Relaxed surfaces of Pd2GeSb (P21/m)

Miller indices refer to the conventional cell with roughly a = 5.8 Å, b = 3.8 Å, c = 6.7 Å, beta = 90.3°. A slab's termination, or an adsorbate's site, needn't be the most stable one. Unless it was free, the lattice is the bulk crystal's, which may come from another functional.

A (001) slab (4 Ge, 8 Pd and 4 Sb atoms), relaxed in RPBE:
16
Lattice="3.9629 0 0 0 5.8727 0 0 0 26.4494" pbc="T T F"
Sb 2.972 1.789 7.318
Pd 0.991 0.024 8.282
Pd 0.991 2.951 8.86
Ge 2.972 4.609 9.185
Ge 0.991 1.115 10.549
Pd 2.972 2.875 11.142
Pd 2.972 5.85 11.761
Sb 0.991 4.118 12.62
Sb 2.972 1.755 13.829
Pd 0.991 0.022 14.688
Pd 0.991 2.998 15.307
Ge 2.972 4.758 15.9
Ge 0.991 1.264 17.264
Pd 2.972 2.922 17.589
Pd 2.972 5.849 18.168
Sb 0.991 4.083 19.131

A (001) slab with C added as an adsorbate (1 C, 8 Ge, 16 Pd and 8 Sb atoms), relaxed in RPBE with the first 22 atoms held:
33
Lattice="3.9629 5.8727 0 -3.9629 5.8727 0 0 0 26.4494" pbc="T T F"
Sb -0.991 1.789 6.068
Sb -0.991 7.662 6.068
Pd -2.972 5.896 7.032
Pd 0.991 5.896 7.032
Pd 0.991 2.951 7.61
Pd 0.991 8.823 7.61
Ge -0.991 4.609 7.935
Ge 2.972 4.609 7.935
Ge -2.972 6.987 9.299
Ge 0.991 6.987 9.299
Pd -0.991 2.875 9.892
Pd -0.991 8.748 9.892
Pd -0.991 5.85 10.511
Pd 2.972 5.85 10.511
Sb 0.991 4.118 11.37
Sb 0.991 9.991 11.37
Sb -0.991 1.755 12.579
Sb -0.991 7.628 12.579
Pd -2.972 5.895 13.438
Pd 0.991 5.895 13.438
Pd 0.991 2.998 14.057
Pd 0.991 8.87 14.057
Ge -0.991 4.713 14.717
Ge 2.972 4.801 14.662
Ge -2.993 7.178 15.996
Ge 1.011 7.178 15.996
Pd -0.991 8.783 16.326
Pd -0.991 2.946 16.523
Pd -0.991 5.886 16.943
Pd 2.972 5.888 17.026
C -0.991 9.933 18.052
Sb 0.877 4.188 18.385
Sb 1.105 10.06 18.385

A (001) slab with C added as an adsorbate (1 C, 8 Ge, 16 Pd and 8 Sb atoms), relaxed in RPBE with the first 22 atoms held:
33
Lattice="3.9629 5.8727 0 -3.9629 5.8727 0 0 0 26.4494" pbc="T T F"
Sb -0.991 1.789 6.068
Sb -0.991 7.662 6.068
Pd -2.972 5.896 7.032
Pd 0.991 5.896 7.032
Pd 0.991 2.951 7.61
Pd 0.991 8.823 7.61
Ge -0.991 4.609 7.935
Ge 2.972 4.609 7.935
Ge -2.972 6.987 9.299
Ge 0.991 6.987 9.299
Pd -0.991 2.875 9.892
Pd -0.991 8.748 9.892
Pd -0.991 5.85 10.511
Pd 2.972 5.85 10.511
Sb 0.991 4.118 11.37
Sb 0.991 9.991 11.37
Sb -0.991 1.755 12.579
Sb -0.991 7.628 12.579
Pd -2.972 5.895 13.438
Pd 0.991 5.895 13.438
Pd 0.991 2.998 14.057
Pd 0.991 8.87 14.057
Ge 2.986 4.71 14.712
Ge -1.005 4.82 14.659
Ge 1.031 7.126 15.95
Ge -2.879 7.27 16.084
Pd -1.034 2.928 16.29
Pd -0.892 8.833 16.529
Pd 3.068 5.887 16.922
Pd -0.89 5.907 17.023
C -0.635 4.051 17.993
Sb -2.739 4.134 18.342
Sb 1.421 4.224 18.443

A (001) slab with C added as an adsorbate (1 C, 8 Ge, 16 Pd and 8 Sb atoms), relaxed in RPBE with the first 22 atoms held:
33
Lattice="3.9629 5.8727 0 -3.9629 5.8727 0 0 0 26.4494" pbc="T T F"
Sb -0.991 1.789 6.068
Sb -0.991 7.662 6.068
Pd -2.972 5.896 7.032
Pd 0.991 5.896 7.032
Pd 0.991 2.951 7.61
Pd 0.991 8.823 7.61
Ge -0.991 4.609 7.935
Ge 2.972 4.609 7.935
Ge -2.972 6.987 9.299
Ge 0.991 6.987 9.299
Pd -0.991 2.875 9.892
Pd -0.991 8.748 9.892
Pd -0.991 5.85 10.511
Pd 2.972 5.85 10.511
Sb 0.991 4.118 11.37
Sb 0.991 9.991 11.37
Sb -0.991 1.755 12.579
Sb -0.991 7.628 12.579
Pd -2.972 5.895 13.438
Pd 0.991 5.895 13.438
Pd 0.991 2.998 14.057
Pd 0.991 8.87 14.057
Ge -0.971 4.764 14.719
Ge 2.952 4.764 14.719
Ge -2.972 7.039 15.881
Ge 0.991 7.977 16.468
Pd -0.611 3.076 16.592
Pd -1.37 8.949 16.592
Pd -0.997 5.968 16.986
Pd 2.979 5.968 16.986
C 0.991 6.39 17.566
Sb -2.972 4.42 18.094
Sb 0.991 4.452 18.415

A (001) slab (8 Ge, 16 Pd and 8 Sb atoms), relaxed in RPBE with the first 22 atoms held:
32
Lattice="3.9629 5.8727 0 -3.9629 5.8727 0 0 0 26.4494" pbc="T T F"
Sb -0.991 1.789 6.068
Sb -0.991 7.662 6.068
Pd -2.972 5.896 7.032
Pd 0.991 5.896 7.032
Pd 0.991 2.951 7.61
Pd 0.991 8.823 7.61
Ge -0.991 4.609 7.935
Ge 2.972 4.609 7.935
Ge -2.972 6.987 9.299
Ge 0.991 6.987 9.299
Pd -0.991 2.875 9.892
Pd -0.991 8.748 9.892
Pd -0.991 5.85 10.511
Pd 2.972 5.85 10.511
Sb 0.991 4.118 11.37
Sb 0.991 9.991 11.37
Sb -0.991 1.755 12.579
Sb -0.991 7.628 12.579
Pd -2.972 5.895 13.438
Pd 0.991 5.895 13.438
Pd 0.991 2.998 14.057
Pd 0.991 8.87 14.057
Ge -0.99 4.756 14.647
Ge 2.972 4.757 14.648
Ge -2.969 7.142 16.017
Ge 0.995 7.142 16.015
Pd -0.988 2.925 16.338
Pd -0.988 8.797 16.336
Pd -0.986 5.85 16.913
Pd 2.976 5.851 16.914
Sb 0.995 4.083 17.879
Sb 0.992 9.956 17.878

A (001) slab with CH3 added as an adsorbate (1 C, 8 Ge, 3 H, 16 Pd and 8 Sb atoms), relaxed in RPBE with the first 22 atoms held:
36
Lattice="3.9629 5.8727 0 -3.9629 5.8727 0 0 0 26.4494" pbc="T T F"
Sb -0.991 1.789 6.068
Sb -0.991 7.662 6.068
Pd -2.972 5.896 7.032
Pd 0.991 5.896 7.032
Pd 0.991 2.951 7.61
Pd 0.991 8.823 7.61
Ge -0.991 4.609 7.935
Ge 2.972 4.609 7.935
Ge -2.972 6.987 9.299
Ge 0.991 6.987 9.299
Pd -0.991 2.875 9.892
Pd -0.991 8.748 9.892
Pd -0.991 5.85 10.511
Pd 2.972 5.85 10.511
Sb 0.991 4.118 11.37
Sb 0.991 9.991 11.37
Sb -0.991 1.755 12.579
Sb -0.991 7.628 12.579
Pd -2.972 5.895 13.438
Pd 0.991 5.895 13.438
Pd 0.991 2.998 14.057
Pd 0.991 8.87 14.057
Ge -1 4.756 14.658
Ge 2.981 4.757 14.658
Ge -2.973 7.097 15.954
Ge 0.991 7.134 16.011
Pd -0.988 2.898 16.33
Pd -0.995 8.77 16.331
Pd -1.038 5.841 16.966
Pd 3.021 5.841 16.968
Sb 0.99 4.116 17.803
Sb 0.99 9.882 17.925
H 0.94 2.2 19.799
C 0.986 3.292 19.856
H 1.905 3.614 20.358
H 0.106 3.688 20.375
